Relaxed structures from a DFT study of interstitial H at the (103)[010] symmetric tilt grain boundary in C11b WSi2

They can include metastable forms and reference structures, such as a clean host or a free molecule. Learned potentials proposed many of the starting structures, and made any amorphous part.

A periodic cell (HSi140W70), relaxed in r2SCAN with the first 15 atoms held:
211
Lattice="8.029 -6.1993 0 8.029 6.1993 0 0 0 28.3494" pbc="T T T"
Si 8.029 -5.702 0
W 6.423 -3.681 0
W 9.635 -3.681 0
Si 4.817 -1.635 0
Si 8.029 -1.635 0
Si 11.241 -1.635 0
Si 3.212 0.497 0
Si 6.423 0.497 0
Si 9.635 0.497 0
Si 12.846 0.497 0
W 4.817 2.518 0
W 8.029 2.518 0
W 11.241 2.518 0
Si 6.423 4.564 0
Si 9.635 4.564 0
Si 8.029 -4.106 2.026
Si 3.212 -2.024 2.023
Si 6.423 -2.024 2.023
Si 9.635 -2.024 2.023
Si 12.847 -2.024 2.023
W 1.606 0.032 2.041
W 4.817 0.032 2.041
W 8.029 0.031 2.04
W 11.241 0.031 2.041
W 14.452 0.031 2.04
Si 3.212 2.093 2.026
Si 6.423 2.093 2.026
Si 9.635 2.093 2.026
Si 12.847 2.093 2.026
Si 8.029 4.176 2.023
W 4.817 -2.452 4.048
W 8.029 -2.452 4.048
W 11.241 -2.452 4.048
Si 3.212 -0.396 4.044
Si 6.423 -0.396 4.044
Si 9.635 -0.396 4.044
Si 12.847 -0.396 4.044
W 6.423 3.748 4.048
W 9.635 3.747 4.048
Si 8.03 5.804 4.044
Si 6.424 -4.511 4.058
Si 9.635 -4.511 4.058
Si 4.818 1.688 4.058
Si 8.029 1.688 4.058
Si 11.241 1.688 4.058
W 8.03 -4.945 6.07
Si 6.423 -2.884 6.058
Si 9.635 -2.884 6.057
Si 1.607 -0.805 6.076
Si 4.817 -0.805 6.076
Si 8.028 -0.805 6.076
Si 11.241 -0.804 6.076
Si 14.453 -0.805 6.076
W 3.212 1.255 6.07
W 6.423 1.254 6.07
W 9.635 1.254 6.07
W 12.847 1.254 6.07
Si 4.818 3.316 6.057
Si 8.029 3.315 6.058
Si 11.241 3.315 6.058
Si 4.817 -3.299 8.1
Si 8.029 -3.298 8.099
Si 11.241 -3.298 8.099
W 3.212 -1.238 8.09
W 6.42 -1.237 8.085
W 9.636 -1.237 8.087
W 12.846 -1.237 8.087
Si 1.608 0.823 8.079
Si 4.815 0.823 8.079
Si 8.028 0.821 8.079
Si 11.241 0.821 8.08
Si 14.453 0.821 8.079
Si 6.424 2.901 8.099
Si 9.636 2.9 8.1
W 8.032 4.962 8.085
Si 8.039 -5.787 10.106
W 6.425 -3.731 10.112
W 9.638 -3.727 10.115
Si 4.816 -1.673 10.102
Si 8.025 -1.673 10.094
Si 11.24 -1.668 10.099
Si 3.211 0.411 10.114
Si 6.413 0.412 10.106
Si 9.632 0.411 10.11
Si 12.849 0.411 10.11
W 4.814 2.473 10.115
W 8.027 2.469 10.112
W 11.241 2.464 10.113
Si 6.427 4.527 10.094
Si 9.635 4.526 10.102
Si 8.031 -4.16 12.137
Si 3.212 -2.078 12.142
Si 6.419 -2.076 12.135
Si 9.625 -2.075 12.131
Si 12.856 -2.075 12.131
W 1.607 -0.014 12.122
W 4.817 -0.014 12.122
W 8.015 -0.013 12.088
W 11.241 -0.015 12.142
W 14.467 -0.013 12.088
Si 3.211 2.037 12.139
Si 6.42 2.039 12.137
Si 9.633 2.041 12.135
Si 12.848 2.041 12.135
Si 8.033 4.123 12.135
Si 9.512 -0.44 14.116
Si 12.97 -0.44 14.115
Si 9.631 -4.559 14.175
Si 6.428 -4.548 14.164
W 4.818 -2.506 14.174
W 8.032 -2.501 14.174
W 11.24 -2.494 14.169
Si 3.211 -0.478 14.172
Si 6.416 -0.477 14.169
Si 4.82 1.64 14.174
Si 11.24 1.646 14.197
Si 8.024 1.651 14.164
W 6.42 3.698 14.173
W 9.634 3.694 14.174
Si 8.036 5.723 14.169
H 11.243 -0.743 14.707
Si 8.027 -4.166 16.206
Si 3.211 -2.075 16.208
Si 6.421 -2.077 16.206
Si 9.619 -2.088 16.232
Si 12.862 -2.088 16.232
W 1.603 -0.016 16.229
W 4.819 -0.016 16.229
W 8.042 -0.014 16.212
W 14.439 -0.014 16.212
Si 3.211 2.034 16.208
Si 6.423 2.034 16.206
Si 9.638 2.04 16.213
Si 12.842 2.04 16.213
Si 8.031 4.123 16.206
W 11.24 -0.011 16.312
Si 8.033 -5.789 18.235
W 6.427 -3.734 18.234
W 9.634 -3.734 18.235
Si 4.816 -1.675 18.245
Si 3.211 0.406 18.232
Si 6.418 0.411 18.235
W 4.818 2.465 18.235
W 8.025 2.466 18.234
W 11.24 2.47 18.24
Si 9.635 4.524 18.246
Si 8.027 -1.672 18.251
Si 11.24 -1.679 18.267
Si 9.625 0.41 18.251
Si 12.855 0.41 18.251
Si 6.424 4.527 18.251
Si 4.818 -3.3 20.249
Si 8.029 -3.301 20.25
Si 6.423 2.898 20.25
Si 9.634 2.899 20.249
Si 11.24 -3.302 20.252
W 3.212 -1.24 20.26
W 6.423 -1.24 20.259
W 9.629 -1.239 20.268
W 12.852 -1.239 20.268
Si 1.606 0.818 20.269
Si 4.816 0.818 20.269
Si 8.026 0.821 20.272
Si 11.24 0.819 20.274
Si 14.455 0.821 20.272
W 8.029 4.959 20.259
W 8.029 -4.947 22.279
Si 6.423 -2.885 22.291
Si 9.634 -2.886 22.293
Si 1.606 -0.807 22.272
Si 4.817 -0.807 22.272
Si 8.027 -0.806 22.274
Si 11.24 -0.806 22.274
Si 14.454 -0.806 22.274
W 3.211 1.252 22.279
W 6.422 1.253 22.279
W 9.633 1.253 22.28
W 12.847 1.253 22.28
Si 4.817 3.314 22.293
Si 8.029 3.314 22.291
Si 11.24 3.314 22.291
Si 6.424 -4.512 24.292
Si 9.635 -4.512 24.292
W 4.817 -2.453 24.301
W 8.028 -2.453 24.302
W 11.24 -2.453 24.302
Si 3.211 -0.397 24.305
Si 6.422 -0.396 24.305
Si 9.634 -0.396 24.306
Si 12.846 -0.396 24.306
Si 4.817 1.687 24.292
Si 8.028 1.687 24.292
Si 11.241 1.687 24.291
W 6.423 3.747 24.302
W 9.635 3.746 24.301
Si 8.029 5.803 24.305
Si 8.029 -4.107 26.323
Si 3.212 -2.024 26.326
Si 6.423 -2.024 26.326
Si 9.635 -2.024 26.326
Si 12.847 -2.024 26.326
W 1.605 0.031 26.309
W 4.816 0.031 26.309
W 8.028 0.031 26.309
W 11.24 0.031 26.309
W 14.451 0.031 26.309
Si 3.212 2.092 26.323
Si 6.423 2.092 26.323
Si 9.635 2.092 26.323
Si 12.846 2.092 26.323
Si 8.029 4.175 26.326

A periodic cell (HSi140W70), relaxed in r2SCAN with the first 15 atoms held:
211
Lattice="8.029 -6.1993 0 8.029 6.1993 0 0 0 28.3494" pbc="T T T"
Si 8.029 -5.702 0
W 6.423 -3.681 0
W 9.635 -3.681 0
Si 4.817 -1.635 0
Si 8.029 -1.635 0
Si 11.241 -1.635 0
Si 3.212 0.497 0
Si 6.423 0.497 0
Si 9.635 0.497 0
Si 12.846 0.497 0
W 4.817 2.518 0
W 8.029 2.518 0
W 11.241 2.518 0
Si 6.423 4.564 0
Si 9.635 4.564 0
Si 8.029 -4.108 2.027
Si 3.212 -2.025 2.024
Si 6.424 -2.025 2.024
Si 9.635 -2.025 2.024
Si 12.847 -2.025 2.024
W 1.606 0.03 2.041
W 4.817 0.03 2.041
W 8.029 0.03 2.041
W 11.24 0.03 2.041
W 14.452 0.03 2.041
Si 3.212 2.092 2.027
Si 6.423 2.092 2.027
Si 9.635 2.092 2.027
Si 12.847 2.092 2.027
Si 8.029 4.175 2.024
W 4.818 -2.454 4.049
W 8.029 -2.454 4.049
W 11.241 -2.454 4.049
Si 3.212 -0.398 4.045
Si 6.424 -0.398 4.045
Si 9.635 -0.398 4.045
Si 12.846 -0.398 4.045
W 6.423 3.745 4.049
W 9.635 3.745 4.049
Si 8.029 5.802 4.045
Si 6.424 -4.513 4.059
Si 9.635 -4.513 4.059
Si 4.818 1.686 4.059
Si 8.029 1.686 4.059
Si 11.241 1.686 4.059
W 8.029 -4.948 6.071
Si 6.423 -2.887 6.059
Si 9.635 -2.887 6.059
Si 1.606 -0.808 6.077
Si 4.818 -0.808 6.077
Si 8.029 -0.808 6.078
Si 11.241 -0.808 6.078
Si 14.452 -0.808 6.077
W 3.212 1.251 6.071
W 6.423 1.251 6.071
W 9.635 1.251 6.072
W 12.846 1.251 6.071
Si 4.817 3.312 6.059
Si 8.029 3.312 6.059
Si 11.241 3.312 6.059
Si 4.817 -3.302 8.101
Si 8.029 -3.302 8.101
Si 11.241 -3.302 8.101
W 3.213 -1.241 8.088
W 6.423 -1.241 8.09
W 9.635 -1.241 8.09
W 12.847 -1.241 8.089
Si 1.606 0.818 8.08
Si 4.818 0.818 8.081
Si 8.029 0.818 8.082
Si 11.241 0.818 8.082
Si 14.451 0.818 8.081
Si 6.423 2.897 8.101
Si 9.635 2.896 8.101
W 8.028 4.958 8.088
Si 8.027 -5.793 10.11
W 6.423 -3.735 10.114
W 9.635 -3.734 10.114
Si 4.816 -1.676 10.101
Si 8.028 -1.675 10.101
Si 11.241 -1.675 10.101
Si 3.213 0.406 10.11
Si 6.423 0.408 10.115
Si 9.634 0.407 10.115
Si 12.847 0.408 10.115
W 4.817 2.465 10.114
W 8.028 2.463 10.115
W 11.241 2.463 10.115
Si 6.424 4.523 10.101
Si 9.634 4.519 10.096
Si 8.028 -4.163 12.133
Si 3.211 -2.082 12.138
Si 6.418 -2.078 12.134
Si 9.635 -2.071 12.131
Si 12.851 -2.078 12.134
W 1.606 -0.025 12.097
W 4.815 -0.018 12.122
W 8.027 -0.018 12.12
W 11.242 -0.018 12.119
W 14.455 -0.018 12.122
Si 3.212 2.036 12.133
Si 6.422 2.035 12.142
Si 9.634 2.037 12.141
Si 12.847 2.035 12.142
Si 8.029 4.118 12.138
Si 9.635 -4.689 14.127
Si 6.423 -4.568 14.174
W 4.823 -2.507 14.175
W 8.024 -2.505 14.174
W 11.246 -2.505 14.174
Si 3.23 -0.492 14.17
Si 6.422 -0.477 14.173
Si 9.634 -0.453 14.162
Si 12.847 -0.477 14.173
Si 4.817 1.632 14.174
Si 8.028 1.641 14.172
Si 11.242 1.641 14.172
W 6.418 3.692 14.175
W 9.635 3.696 14.174
Si 8.01 5.708 14.17
H 9.635 -3.042 14.914
Si 7.999 -4.172 16.221
Si 3.212 -2.076 16.206
Si 6.42 -2.077 16.21
Si 12.849 -2.076 16.21
W 1.606 -0.009 16.218
W 4.824 -0.017 16.233
W 8.03 -0.016 16.229
W 11.241 -0.016 16.229
W 14.447 -0.017 16.233
Si 3.241 2.027 16.221
Si 6.422 2.042 16.207
Si 9.634 2.041 16.204
Si 12.847 2.042 16.207
Si 8.029 4.124 16.206
Si 9.635 -1.988 16.342
Si 8.03 -5.789 18.235
W 6.422 -3.73 18.237
W 9.635 -3.723 18.232
Si 4.815 -1.672 18.247
Si 3.211 0.41 18.235
Si 6.422 0.413 18.235
Si 9.635 0.42 18.241
Si 12.848 0.413 18.235
W 4.818 2.469 18.237
W 8.029 2.469 18.233
W 11.241 2.469 18.233
Si 6.426 4.527 18.247
Si 9.635 4.527 18.244
Si 8.004 -1.666 18.268
Si 11.266 -1.666 18.268
Si 4.816 -3.297 20.25
Si 6.425 2.903 20.25
Si 9.635 2.902 20.247
Si 8.03 -3.299 20.251
Si 11.24 -3.299 20.251
W 3.211 -1.236 20.258
W 6.421 -1.236 20.263
W 9.635 -1.236 20.261
W 12.849 -1.236 20.263
Si 1.606 0.822 20.268
Si 4.817 0.822 20.269
Si 8.028 0.824 20.27
Si 11.242 0.824 20.27
Si 14.452 0.822 20.269
W 8.03 4.963 20.259
W 8.029 -4.944 22.277
Si 6.423 -2.883 22.292
Si 9.635 -2.882 22.292
Si 1.606 -0.804 22.272
Si 4.815 -0.803 22.273
Si 8.029 -0.803 22.273
Si 11.241 -0.803 22.273
Si 14.454 -0.803 22.273
W 3.211 1.256 22.277
W 6.423 1.255 22.278
W 9.635 1.256 22.277
W 12.847 1.255 22.278
Si 4.818 3.317 22.292
Si 8.029 3.317 22.291
Si 11.24 3.317 22.291
Si 6.424 -4.51 24.291
Si 9.635 -4.51 24.291
W 4.817 -2.451 24.301
W 8.029 -2.451 24.3
W 11.24 -2.451 24.3
Si 3.211 -0.394 24.305
Si 6.423 -0.394 24.305
Si 9.635 -0.394 24.305
Si 12.847 -0.394 24.305
Si 4.817 1.69 24.291
Si 8.029 1.689 24.291
Si 11.241 1.689 24.291
W 6.423 3.749 24.301
W 9.635 3.749 24.3
Si 8.029 5.805 24.305
Si 8.029 -4.106 26.323
Si 3.212 -2.023 26.326
Si 6.423 -2.023 26.326
Si 9.635 -2.023 26.326
Si 12.847 -2.023 26.326
W 1.605 0.032 26.308
W 4.817 0.032 26.308
W 8.028 0.032 26.308
W 11.24 0.032 26.308
W 14.452 0.032 26.308
Si 3.212 2.094 26.323
Si 6.423 2.094 26.323
Si 9.635 2.094 26.323
Si 12.847 2.094 26.323
Si 8.029 4.177 26.326

A periodic cell (HSi140W70), relaxed in r2SCAN with the first 15 atoms held:
211
Lattice="8.029 -6.1993 0 8.029 6.1993 0 0 0 28.3494" pbc="T T T"
Si 8.029 -5.702 0
W 6.423 -3.681 0
W 9.635 -3.681 0
Si 4.817 -1.635 0
Si 8.029 -1.635 0
Si 11.241 -1.635 0
Si 3.212 0.497 0
Si 6.423 0.497 0
Si 9.635 0.497 0
Si 12.846 0.497 0
W 4.817 2.518 0
W 8.029 2.518 0
W 11.241 2.518 0
Si 6.423 4.564 0
Si 9.635 4.564 0
Si 8.029 -4.106 2.025
Si 3.212 -2.024 2.022
Si 6.424 -2.023 2.022
Si 9.635 -2.023 2.022
Si 12.847 -2.024 2.022
W 1.606 0.032 2.038
W 4.817 0.032 2.039
W 8.029 0.032 2.039
W 11.24 0.032 2.039
W 14.452 0.032 2.039
Si 3.212 2.093 2.025
Si 6.423 2.093 2.025
Si 9.635 2.093 2.025
Si 12.847 2.093 2.025
Si 8.029 4.176 2.022
W 4.818 -2.451 4.046
W 8.029 -2.451 4.048
W 11.24 -2.451 4.046
Si 3.212 -0.395 4.042
Si 6.424 -0.395 4.043
Si 9.634 -0.395 4.043
Si 12.846 -0.395 4.042
W 6.423 3.748 4.045
W 9.635 3.748 4.045
Si 8.029 5.804 4.042
Si 6.423 -4.511 4.056
Si 9.636 -4.511 4.056
Si 4.819 1.689 4.056
Si 8.03 1.688 4.057
Si 11.24 1.689 4.056
W 8.029 -4.944 6.067
Si 6.423 -2.883 6.057
Si 9.635 -2.883 6.057
Si 1.607 -0.804 6.072
Si 4.819 -0.804 6.074
Si 8.029 -0.803 6.077
Si 11.239 -0.804 6.074
Si 14.451 -0.804 6.072
W 3.213 1.255 6.066
W 6.424 1.255 6.069
W 9.634 1.255 6.069
W 12.846 1.255 6.066
Si 4.818 3.316 6.055
Si 8.029 3.315 6.055
Si 11.24 3.316 6.055
Si 4.813 -3.294 8.094
Si 8.029 -3.297 8.096
Si 11.246 -3.294 8.094
W 3.216 -1.235 8.08
W 6.424 -1.236 8.089
W 9.635 -1.236 8.089
W 12.842 -1.235 8.08
Si 1.611 0.823 8.072
Si 4.819 0.824 8.079
Si 8.029 0.825 8.082
Si 11.239 0.823 8.079
Si 14.448 0.822 8.072
Si 6.423 2.902 8.099
Si 9.636 2.902 8.099
W 8.029 4.963 8.079
Si 8.029 -5.794 10.073
W 6.422 -3.729 10.108
W 9.636 -3.729 10.108
Si 4.816 -1.669 10.1
Si 8.029 -1.659 10.101
Si 11.241 -1.669 10.1
Si 3.217 0.41 10.106
Si 6.422 0.418 10.119
Si 9.636 0.418 10.119
Si 12.841 0.41 10.106
W 4.815 2.47 10.113
W 8.029 2.474 10.115
W 11.243 2.47 10.113
Si 6.42 4.526 10.092
Si 9.638 4.526 10.092
Si 8.029 -4.011 12.062
Si 3.214 -2.072 12.144
Si 6.396 -2.056 12.146
Si 9.662 -2.056 12.146
Si 12.844 -2.072 12.144
W 1.623 -0.014 12.08
W 4.82 -0.009 12.122
W 8.029 -0.009 12.128
W 11.238 -0.009 12.122
W 14.435 -0.014 12.081
Si 3.212 2.041 12.146
Si 6.421 2.046 12.147
Si 9.637 2.046 12.147
Si 12.845 2.041 12.146
Si 8.029 4.121 12.144
H 8.029 -5.602 12.689
Si 6.431 -4.585 14.193
Si 9.628 -4.585 14.193
W 4.817 -2.505 14.176
W 8.029 -2.52 14.167
W 11.242 -2.505 14.176
Si 3.211 -0.472 14.18
Si 6.428 -0.482 14.18
Si 9.63 -0.482 14.18
Si 12.847 -0.472 14.18
Si 4.812 1.645 14.179
Si 11.246 1.645 14.179
Si 8.029 1.653 14.178
W 6.425 3.713 14.176
W 9.633 3.713 14.176
Si 8.029 5.717 14.29
Si 8.029 -4.173 16.226
Si 3.215 -2.074 16.214
Si 6.423 -2.083 16.209
Si 9.636 -2.083 16.209
Si 12.844 -2.074 16.214
W 4.825 -0.016 16.228
W 8.03 -0.017 16.223
W 11.235 -0.016 16.229
Si 3.212 2.034 16.212
Si 6.421 2.041 16.206
Si 9.637 2.041 16.206
Si 12.846 2.034 16.212
Si 8.029 4.119 16.235
W 1.614 -0.016 16.271
W 14.445 -0.016 16.271
W 6.422 -3.733 18.244
W 9.636 -3.733 18.244
Si 4.82 -1.676 18.247
Si 8.029 -1.677 18.244
Si 11.238 -1.676 18.247
Si 3.219 0.407 18.245
Si 6.425 0.409 18.232
Si 9.634 0.409 18.233
Si 12.84 0.407 18.246
W 4.818 2.466 18.238
W 8.029 2.467 18.237
W 11.241 2.466 18.238
Si 8.029 -5.794 18.256
Si 6.419 4.526 18.26
Si 9.639 4.526 18.26
Si 4.818 -3.301 20.251
Si 8.029 -3.302 20.251
Si 11.241 -3.301 20.251
W 3.217 -1.24 20.269
W 6.425 -1.239 20.263
W 9.634 -1.239 20.263
W 12.842 -1.24 20.269
Si 1.607 0.818 20.274
Si 4.82 0.819 20.27
Si 8.029 0.819 20.269
Si 11.239 0.819 20.27
Si 14.451 0.818 20.274
Si 6.423 2.898 20.251
Si 9.636 2.898 20.251
W 8.029 4.958 20.271
W 8.029 -4.948 22.284
Si 6.424 -2.887 22.292
Si 9.635 -2.887 22.292
Si 1.607 -0.807 22.276
Si 4.819 -0.807 22.274
Si 8.029 -0.807 22.273
Si 11.239 -0.807 22.274
Si 14.451 -0.807 22.276
W 3.213 1.252 22.283
W 6.424 1.252 22.282
W 9.634 1.252 22.282
W 12.845 1.252 22.283
Si 4.817 3.313 22.293
Si 8.029 3.312 22.294
Si 11.241 3.313 22.293
Si 6.423 -4.513 24.292
Si 9.635 -4.513 24.292
W 4.818 -2.454 24.304
W 8.029 -2.454 24.303
W 11.24 -2.454 24.304
Si 3.212 -0.398 24.307
Si 6.424 -0.398 24.306
Si 9.634 -0.398 24.306
Si 12.846 -0.398 24.307
Si 4.818 1.686 24.293
Si 8.029 1.686 24.293
Si 11.241 1.686 24.293
W 6.423 3.746 24.305
W 9.635 3.746 24.305
Si 8.029 5.801 24.307
Si 8.029 -4.108 26.323
Si 3.212 -2.025 26.326
Si 6.424 -2.025 26.326
Si 9.635 -2.025 26.326
Si 12.846 -2.025 26.326
W 1.605 0.031 26.312
W 4.817 0.03 26.311
W 8.028 0.031 26.311
W 11.24 0.03 26.311
W 14.451 0.03 26.312
Si 3.212 2.092 26.323
Si 6.423 2.092 26.323
Si 9.635 2.092 26.324
Si 12.847 2.092 26.323
Si 8.029 4.174 26.327

A periodic cell (HSi140W70), relaxed in r2SCAN with the first 15 atoms held:
211
Lattice="8.029 -6.1993 0 8.029 6.1993 0 0 0 28.3494" pbc="T T T"
Si 8.029 -5.702 0
W 6.423 -3.681 0
W 9.635 -3.681 0
Si 4.817 -1.635 0
Si 8.029 -1.635 0
Si 11.241 -1.635 0
Si 3.212 0.497 0
Si 6.423 0.497 0
Si 9.635 0.497 0
Si 12.846 0.497 0
W 4.817 2.518 0
W 8.029 2.518 0
W 11.241 2.518 0
Si 6.423 4.564 0
Si 9.635 4.564 0
Si 8.027 -4.106 2.026
Si 3.21 -2.023 2.023
Si 6.421 -2.023 2.023
Si 9.633 -2.023 2.023
Si 12.844 -2.023 2.023
W 1.601 0.032 2.043
W 4.812 0.031 2.044
W 8.024 0.032 2.043
W 11.236 0.032 2.043
W 14.447 0.032 2.043
Si 3.21 2.093 2.026
Si 6.421 2.093 2.026
Si 9.633 2.093 2.026
Si 12.845 2.093 2.026
Si 8.027 4.176 2.023
Si 3.21 -0.395 4.045
Si 6.422 -0.395 4.045
Si 9.634 -0.395 4.045
Si 12.845 -0.396 4.045
Si 8.027 5.804 4.045
Si 6.422 -4.511 4.059
Si 9.634 -4.511 4.059
W 4.816 -2.452 4.052
W 8.028 -2.452 4.051
W 11.24 -2.452 4.051
Si 4.816 1.688 4.06
Si 8.028 1.689 4.059
Si 11.24 1.688 4.059
W 6.422 3.747 4.051
W 9.634 3.748 4.051
W 8.028 -4.945 6.073
Si 6.425 -2.883 6.057
Si 9.635 -2.884 6.059
Si 1.601 -0.802 6.075
Si 4.817 -0.804 6.077
Si 8.032 -0.802 6.075
Si 11.24 -0.806 6.079
Si 14.452 -0.806 6.079
W 3.21 1.253 6.075
W 6.423 1.253 6.075
W 9.635 1.254 6.073
W 12.846 1.254 6.075
Si 4.817 3.315 6.06
Si 8.028 3.315 6.059
Si 11.237 3.316 6.057
Si 4.818 -3.3 8.087
Si 8.031 -3.298 8.101
Si 11.239 -3.298 8.105
W 3.21 -1.237 8.093
W 6.425 -1.237 8.093
W 9.633 -1.239 8.093
W 12.847 -1.239 8.094
Si 1.603 0.822 8.082
Si 4.817 0.83 8.081
Si 8.032 0.823 8.082
Si 11.239 0.817 8.081
Si 14.454 0.817 8.081
Si 6.425 2.901 8.105
Si 9.633 2.901 8.101
W 8.031 4.96 8.093
Si 8.03 -5.795 10.121
W 6.432 -3.737 10.114
W 9.63 -3.732 10.12
Si 8.032 -1.671 10.107
Si 11.238 -1.678 10.107
Si 4.818 -1.551 10.052
Si 3.191 0.427 10.122
Si 6.444 0.427 10.122
Si 9.634 0.404 10.121
Si 12.847 0.388 10.117
W 4.818 2.468 10.119
W 8.035 2.467 10.12
W 11.233 2.463 10.114
Si 6.426 4.521 10.107
Si 9.632 4.528 10.107
H 4.818 -3.202 10.856
Si 12.847 -2.082 12.149
W 1.604 -0.019 12.128
W 4.817 -0.023 12.116
W 8.031 -0.019 12.128
W 11.238 -0.019 12.121
W 14.454 -0.019 12.122
Si 8.033 -4.166 12.153
Si 3.189 -2.07 12.162
Si 6.448 -2.07 12.162
Si 9.634 -2.084 12.151
Si 3.214 2.036 12.151
Si 6.423 2.036 12.151
Si 9.633 2.034 12.153
Si 8.032 4.115 12.151
Si 12.847 1.933 12.302
Si 6.453 -4.565 14.206
Si 9.639 -4.562 14.181
W 4.821 -2.515 14.175
W 8.034 -2.508 14.18
W 11.244 -2.505 14.176
Si 3.215 -0.481 14.181
Si 6.426 -0.481 14.181
Si 9.637 -0.482 14.181
Si 12.849 -0.485 14.188
Si 4.821 1.64 14.177
Si 8.031 1.637 14.181
Si 11.217 1.634 14.207
W 6.427 3.694 14.176
W 9.636 3.692 14.181
Si 8.032 5.717 14.181
Si 8.042 -4.162 16.22
Si 3.216 -2.08 16.212
Si 6.429 -2.08 16.211
Si 9.642 -2.078 16.212
Si 12.851 -2.081 16.212
W 1.614 -0.019 16.23
W 4.824 -0.02 16.221
W 8.035 -0.019 16.23
W 11.246 -0.018 16.231
W 14.461 -0.018 16.231
Si 3.216 2.036 16.208
Si 6.428 2.036 16.208
Si 9.631 2.037 16.22
Si 12.851 2.034 16.215
Si 8.032 4.121 16.212
Si 8.035 -5.793 18.235
W 6.428 -3.735 18.235
W 9.641 -3.734 18.235
Si 4.822 -1.675 18.246
Si 8.034 -1.676 18.247
Si 11.246 -1.676 18.248
Si 3.217 0.407 18.232
Si 6.428 0.407 18.232
Si 9.639 0.406 18.235
Si 12.852 0.407 18.235
W 4.823 2.464 18.233
W 8.033 2.465 18.235
W 11.246 2.465 18.235
Si 6.428 4.523 18.247
Si 9.64 4.524 18.247
Si 4.823 -3.302 20.247
Si 8.035 -3.302 20.247
Si 11.247 -3.302 20.247
Si 6.428 2.898 20.247
Si 9.64 2.898 20.247
W 3.217 -1.241 20.258
W 6.428 -1.241 20.258
W 9.64 -1.241 20.259
W 12.852 -1.241 20.259
Si 1.611 0.818 20.267
Si 4.822 0.818 20.266
Si 8.033 0.818 20.267
Si 11.245 0.818 20.267
Si 14.457 0.818 20.267
W 8.034 4.959 20.259
W 8.034 -4.948 22.277
Si 6.428 -2.886 22.289
Si 9.64 -2.886 22.289
Si 1.611 -0.807 22.27
Si 4.822 -0.807 22.27
Si 8.034 -0.807 22.27
Si 11.245 -0.807 22.27
Si 14.457 -0.807 22.27
W 3.217 1.252 22.277
W 6.428 1.252 22.277
W 9.639 1.252 22.277
W 12.851 1.252 22.277
Si 4.822 3.313 22.29
Si 8.034 3.313 22.289
Si 11.245 3.313 22.289
Si 6.428 -4.513 24.289
Si 9.64 -4.513 24.289
W 4.822 -2.453 24.3
W 8.033 -2.453 24.3
W 11.245 -2.453 24.3
Si 3.216 -0.397 24.303
Si 6.428 -0.397 24.303
Si 9.639 -0.397 24.303
Si 12.851 -0.397 24.303
Si 4.822 1.687 24.29
Si 8.034 1.687 24.289
Si 11.245 1.687 24.289
W 6.428 3.746 24.3
W 9.639 3.746 24.3
Si 8.033 5.802 24.303
Si 8.033 -4.108 26.322
Si 3.216 -2.024 26.325
Si 6.428 -2.024 26.325
Si 9.639 -2.024 26.325
Si 12.851 -2.024 26.325
W 1.612 0.03 26.308
W 4.823 0.03 26.308
W 8.035 0.03 26.308
W 11.247 0.031 26.308
W 14.458 0.03 26.308
Si 3.215 2.092 26.322
Si 6.427 2.092 26.322
Si 9.639 2.092 26.322
Si 12.85 2.092 26.321
Si 8.033 4.175 26.325
